Relaxed structures from a DFT study of gaseous Mg(OAc)2; name: bis(acetato)magnesium

They can include metastable forms and fragments. An ion may have rearranged or come apart. Learned potentials proposed many of the starting structures.

The neutral form of Mg(OAc)2 (4 C, 6 H, 1 Mg and 4 O atoms, singlet), relaxed in ωB97X-D3(BJ):
15
pbc="F F F"
Mg 0.014 0 0.008
O -0.34 -0.48 1.92
C -0.821 -1.581 1.489
C -1.385 -2.586 2.454
O -0.837 -1.802 0.234
H -1.465 -3.574 1.985
H -0.766 -2.626 3.36
H -2.391 -2.248 2.749
O -0.386 1.603 -1.13
C 0.841 1.583 -1.476
C 1.378 2.587 -2.457
O 1.607 0.682 -0.998
H 1.453 2.096 -3.44
H 0.708 3.451 -2.538
H 2.39 2.896 -2.161

The cation of Mg(OAc)2 (4 C, 6 H, 1 Mg and 4 O atoms, charge +1, doublet), relaxed in ωB97X-D3(BJ):
15
pbc="F F F"
Mg -0.182 -0.157 0.231
O -1.915 -0.921 0.663
C -1.273 -1.84 1.288
C -1.987 -2.937 2.007
O 0.01 -1.77 1.295
H -1.421 -3.874 1.921
H -2.027 -2.667 3.074
H -3.01 -3.046 1.629
O 1.706 3.103 -0.063
C 1.41 2.25 -0.977
C 1.9 2.607 -2.343
O 0.766 1.227 -0.686
H 1.021 2.678 -3.003
H 2.452 3.557 -2.348
H 2.553 1.789 -2.687

The anion of Mg(OAc)2 (4 C, 6 H, 1 Mg and 4 O atoms, charge -1, doublet), relaxed in ωB97X-D3(BJ):
15
pbc="F F F"
Mg 1.198 0.14 0.838
O 0.119 -1.645 0.61
C -0.623 -1.301 1.58
C -1.696 -2.259 2.063
O -0.456 -0.199 2.172
H -1.238 -2.942 2.798
H -2.51 -1.712 2.559
H -2.081 -2.862 1.229
O 1.845 0.363 -1.204
C 1.066 1.353 -1.273
C 1.006 2.177 -2.546
O 0.356 1.702 -0.281
H -0.008 2.575 -2.699
H 1.695 3.03 -2.434
H 1.326 1.58 -3.411
